Relaxed structures from a DFT study of SiClF2 adsorbed on Ru/Si-terminated CsCl-type RuSi(110)

They can include metastable forms and reference structures, such as a clean host or a free molecule. Learned potentials proposed many of the starting structures, and made any amorphous part.

A slab (ClF2Ru32Si33), relaxed in rev-vdW-DF2 with the first 32 atoms held:
68
Lattice="10.1525 0 0 -3.3842 9.5719 0 0 0 22.5" pbc="T T F"
Ru 0.846 1.196 6
Si 3.384 1.196 6
Ru 5.922 1.196 6
Si 8.46 1.196 6
Si 0 3.59 6
Ru 2.538 3.59 6
Si 5.076 3.59 6
Ru 7.614 3.59 6
Ru -0.846 5.982 6
Si 1.692 5.982 6
Ru 4.23 5.982 6
Si 6.768 5.982 6
Si -1.692 8.375 6
Ru 0.846 8.375 6
Si 3.384 8.375 6
Ru 5.922 8.375 6
Si 0 0 8.072
Ru 2.538 0 8.072
Si 5.076 0 8.072
Ru 7.614 0 8.072
Ru -0.846 2.393 8.072
Si 1.692 2.393 8.072
Ru 4.23 2.393 8.072
Si 6.768 2.393 8.072
Si -1.692 4.786 8.072
Ru 0.846 4.786 8.072
Si 3.384 4.786 8.072
Ru 5.922 4.786 8.072
Ru -2.538 7.179 8.072
Si 0 7.179 8.072
Ru 2.538 7.179 8.072
Si 5.076 7.179 8.072
Ru 0.82 1.212 10.116
Ru 5.945 1.178 10.115
Ru 2.531 3.588 10.085
Ru 7.638 3.57 10.116
Ru -0.845 5.975 10.085
Ru 4.232 5.979 10.088
Ru 0.842 8.376 10.088
Ru 5.897 8.39 10.115
Si 3.384 1.196 10.181
Si 8.474 1.216 10.21
Si 0.009 3.602 10.202
Si 5.074 3.596 10.183
Si 1.694 5.986 10.172
Si 6.768 5.982 10.181
Si -1.685 8.375 10.183
Si 3.368 8.352 10.164
Ru 2.549 0.01 12.128
Ru 4.21 2.4 12.119
Ru 0.867 4.817 12.126
Ru 5.929 4.799 12.129
Ru -2.525 7.163 12.119
Ru 2.545 7.188 12.117
Ru 7.629 0.021 12.228
Ru -0.838 2.403 12.215
Si 1.701 2.406 12.249
Si 6.713 2.397 12.222
Si -1.683 4.798 12.248
Si -3.361 9.521 12.221
Si 5.088 0.02 12.282
Si 3.404 4.795 12.275
Si 0.002 7.201 12.275
Si 5.092 7.196 12.281
Si 7.885 0.369 14.533
Cl 9.141 2.164 14.783
F 5.312 8.89 15.438
F 6.626 0.762 15.45

A slab (ClF2Ru32Si33), relaxed in rev-vdW-DF2 with the first 32 atoms held:
68
Lattice="10.1525 0 0 -3.3842 9.5719 0 0 0 22.5" pbc="T T F"
Ru 0.846 1.196 6
Si 3.384 1.196 6
Ru 5.922 1.196 6
Si 8.46 1.196 6
Si 0 3.59 6
Ru 2.538 3.59 6
Si 5.076 3.59 6
Ru 7.614 3.59 6
Ru -0.846 5.982 6
Si 1.692 5.982 6
Ru 4.23 5.982 6
Si 6.768 5.982 6
Si -1.692 8.375 6
Ru 0.846 8.375 6
Si 3.384 8.375 6
Ru 5.922 8.375 6
Si 0 0 8.072
Ru 2.538 0 8.072
Si 5.076 0 8.072
Ru 7.614 0 8.072
Ru -0.846 2.393 8.072
Si 1.692 2.393 8.072
Ru 4.23 2.393 8.072
Si 6.768 2.393 8.072
Si -1.692 4.786 8.072
Ru 0.846 4.786 8.072
Si 3.384 4.786 8.072
Ru 5.922 4.786 8.072
Ru -2.538 7.179 8.072
Si 0 7.179 8.072
Ru 2.538 7.179 8.072
Si 5.076 7.179 8.072
Ru 0.821 1.211 10.115
Ru 5.918 1.197 10.088
Ru 2.511 3.605 10.116
Ru 7.637 3.57 10.115
Ru -0.823 5.963 10.116
Ru 4.223 5.981 10.085
Ru 0.847 8.368 10.085
Ru 5.924 8.372 10.088
Si 3.391 1.196 10.183
Si 8.444 1.173 10.164
Si 0.013 3.609 10.21
Si 5.076 3.589 10.181
Si 1.701 5.995 10.202
Si 6.766 5.989 10.183
Si -1.693 8.375 10.181
Si 3.386 8.379 10.172
Ru 7.62 0.009 12.117
Ru 4.24 2.404 12.129
Ru 5.903 4.793 12.119
Ru -2.533 7.193 12.129
Ru 2.561 7.209 12.125
Ru -0.832 9.555 12.119
Si 1.715 2.341 12.221
Ru -0.83 2.414 12.229
Ru 0.852 4.797 12.215
Si 3.393 4.799 12.248
Si 8.404 4.791 12.221
Si 0.009 7.192 12.248
Si 0.015 0.018 12.282
Si 5.078 0.022 12.275
Si 6.78 2.413 12.282
Si 5.096 7.188 12.275
Si -0.587 2.772 14.534
Cl 0.685 4.555 14.785
F 8.304 3.185 15.439
F 0.203 1.715 15.45

A slab (ClF2Ru32Si33), relaxed in rev-vdW-DF2 with the first 32 atoms held:
68
Lattice="10.1525 0 0 -3.3842 9.5719 0 0 0 22.5" pbc="T T F"
Ru 0.846 1.196 6
Si 3.384 1.196 6
Ru 5.922 1.196 6
Si 8.46 1.196 6
Si 0 3.59 6
Ru 2.538 3.59 6
Si 5.076 3.59 6
Ru 7.614 3.59 6
Ru -0.846 5.982 6
Si 1.692 5.982 6
Ru 4.23 5.982 6
Si 6.768 5.982 6
Si -1.692 8.375 6
Ru 0.846 8.375 6
Si 3.384 8.375 6
Ru 5.922 8.375 6
Si 0 0 8.072
Ru 2.538 0 8.072
Si 5.076 0 8.072
Ru 7.614 0 8.072
Ru -0.846 2.393 8.072
Si 1.692 2.393 8.072
Ru 4.23 2.393 8.072
Si 6.768 2.393 8.072
Si -1.692 4.786 8.072
Ru 0.846 4.786 8.072
Si 3.384 4.786 8.072
Ru 5.922 4.786 8.072
Ru -2.538 7.179 8.072
Si 0 7.179 8.072
Ru 2.538 7.179 8.072
Si 5.076 7.179 8.072
Ru 0.824 1.215 10.115
Ru 5.949 1.181 10.116
Ru 2.542 3.589 10.088
Ru 7.639 3.575 10.115
Ru -0.848 5.986 10.089
Ru 4.229 5.99 10.085
Ru 0.854 8.377 10.085
Ru 5.898 8.395 10.116
Si 3.385 1.197 10.181
Si 8.447 1.178 10.21
Si 0.017 3.613 10.164
Si 5.069 3.59 10.183
Si 1.69 5.979 10.172
Si 6.769 5.983 10.181
Si -1.689 8.369 10.183
Si 3.376 8.364 10.202
Ru 4.22 2.383 12.129
Ru 0.84 4.777 12.117
Ru 5.909 4.802 12.12
Ru 2.517 7.148 12.125
Ru 7.608 7.166 12.129
Ru -0.826 9.565 12.12
Si 6.745 2.445 12.222
Ru 9.292 2.372 12.228
Si 5.067 7.167 12.249
Si -3.328 9.567 12.222
Si 1.684 9.559 12.249
Ru 4.223 9.562 12.216
Si 1.681 2.373 12.281
Si 3.382 4.764 12.276
Si 8.445 4.769 12.282
Si -0.02 7.17 12.276
Si 9.044 2.021 14.534
Cl 7.779 0.232 14.784
F 0.151 1.616 15.445
F 8.241 3.074 15.445

A slab (ClF2Ru32Si33), relaxed in rev-vdW-DF2 with the first 32 atoms held:
68
Lattice="10.1525 0 0 -3.3842 9.5719 0 0 0 22.5" pbc="T T F"
Ru 0.846 1.196 6
Si 3.384 1.196 6
Ru 5.922 1.196 6
Si 8.46 1.196 6
Si 0 3.59 6
Ru 2.538 3.59 6
Si 5.076 3.59 6
Ru 7.614 3.59 6
Ru -0.846 5.982 6
Si 1.692 5.982 6
Ru 4.23 5.982 6
Si 6.768 5.982 6
Si -1.692 8.375 6
Ru 0.846 8.375 6
Si 3.384 8.375 6
Ru 5.922 8.375 6
Si 0 0 8.072
Ru 2.538 0 8.072
Si 5.076 0 8.072
Ru 7.614 0 8.072
Ru -0.846 2.393 8.072
Si 1.692 2.393 8.072
Ru 4.23 2.393 8.072
Si 6.768 2.393 8.072
Si -1.692 4.786 8.072
Ru 0.846 4.786 8.072
Si 3.384 4.786 8.072
Ru 5.922 4.786 8.072
Ru -2.538 7.179 8.072
Si 0 7.179 8.072
Ru 2.538 7.179 8.072
Si 5.076 7.179 8.072
Ru 0.849 1.192 10.086
Ru 5.925 1.194 10.093
Ru 2.535 3.591 10.094
Ru 7.591 3.605 10.11
Ru -0.847 5.98 10.096
Ru 4.252 5.965 10.111
Ru 0.84 8.377 10.085
Ru 5.92 8.374 10.096
Si 3.383 1.195 10.181
Si 8.459 1.194 10.183
Si 0.003 3.591 10.183
Si 5.061 3.568 10.18
Si 1.69 5.981 10.183
Si 6.784 6.005 10.183
Si -1.689 8.38 10.186
Si 3.384 8.379 10.182
Ru 2.544 0.009 12.128
Ru 7.616 0 12.136
Ru -0.839 2.387 12.117
Ru 4.23 2.39 12.126
Ru 0.848 4.788 12.137
Ru -2.53 7.191 12.13
Ru 2.528 7.185 12.116
Ru 5.932 4.797 12.216
Si 0.005 0.005 12.27
Si 5.081 0.001 12.277
Si 1.691 2.397 12.274
Si 6.781 2.402 12.268
Si 3.392 4.804 12.268
Si 8.461 4.761 12.252
Si 0.003 7.186 12.271
Si 5.051 7.168 12.253
Si 6.027 4.915 14.599
F 6.86 6.199 15.127
F 4.596 5.066 15.326
Cl 6.915 3.311 15.594

A slab (ClF2Ru32Si33), relaxed in rev-vdW-DF2 with the first 32 atoms held:
68
Lattice="10.1525 0 0 -3.3842 9.5719 0 0 0 22.5" pbc="T T F"
Ru 0.846 1.196 6
Si 3.384 1.196 6
Ru 5.922 1.196 6
Si 8.46 1.196 6
Si 0 3.59 6
Ru 2.538 3.59 6
Si 5.076 3.59 6
Ru 7.614 3.59 6
Ru -0.846 5.982 6
Si 1.692 5.982 6
Ru 4.23 5.982 6
Si 6.768 5.982 6
Si -1.692 8.375 6
Ru 0.846 8.375 6
Si 3.384 8.375 6
Ru 5.922 8.375 6
Si 0 0 8.072
Ru 2.538 0 8.072
Si 5.076 0 8.072
Ru 7.614 0 8.072
Ru -0.846 2.393 8.072
Si 1.692 2.393 8.072
Ru 4.23 2.393 8.072
Si 6.768 2.393 8.072
Si -1.692 4.786 8.072
Ru 0.846 4.786 8.072
Si 3.384 4.786 8.072
Ru 5.922 4.786 8.072
Ru -2.538 7.179 8.072
Si 0 7.179 8.072
Ru 2.538 7.179 8.072
Si 5.076 7.179 8.072
Ru 0.845 1.19 10.082
Ru 5.863 1.238 10.129
Ru 2.537 3.59 10.119
Ru 7.619 3.588 10.099
Ru -0.798 5.949 10.124
Ru 4.236 5.986 10.082
Ru 0.848 8.372 10.099
Ru 5.923 8.375 10.08
Si 3.372 1.17 10.189
Si 8.452 1.195 10.176
Si -0.009 3.583 10.205
Si 5.097 3.61 10.189
Si 1.695 5.994 10.205
Si 6.779 5.986 10.18
Si -1.691 8.365 10.18
Si 3.383 8.384 10.176
Ru 7.597 0.013 12.112
Si 1.644 2.329 12.129
Ru 9.293 2.354 12.13
Ru 5.946 4.803 12.131
Si 3.428 4.853 12.129
Ru -2.534 7.176 12.115
Ru 2.57 7.205 12.13
Ru -0.854 9.544 12.131
Ru 0.865 4.773 12.216
Si 5.072 0.044 12.3
Ru 4.159 2.443 12.254
Si 6.726 2.383 12.3
Si -1.679 4.782 12.274
Si 0.008 7.168 12.274
Si 5.108 7.231 12.322
Si 6.73 9.525 12.322
Si 3.5 2.908 14.468
Cl 1.641 4.225 14.659
F 3.004 1.708 15.412
F 4.467 3.775 15.411
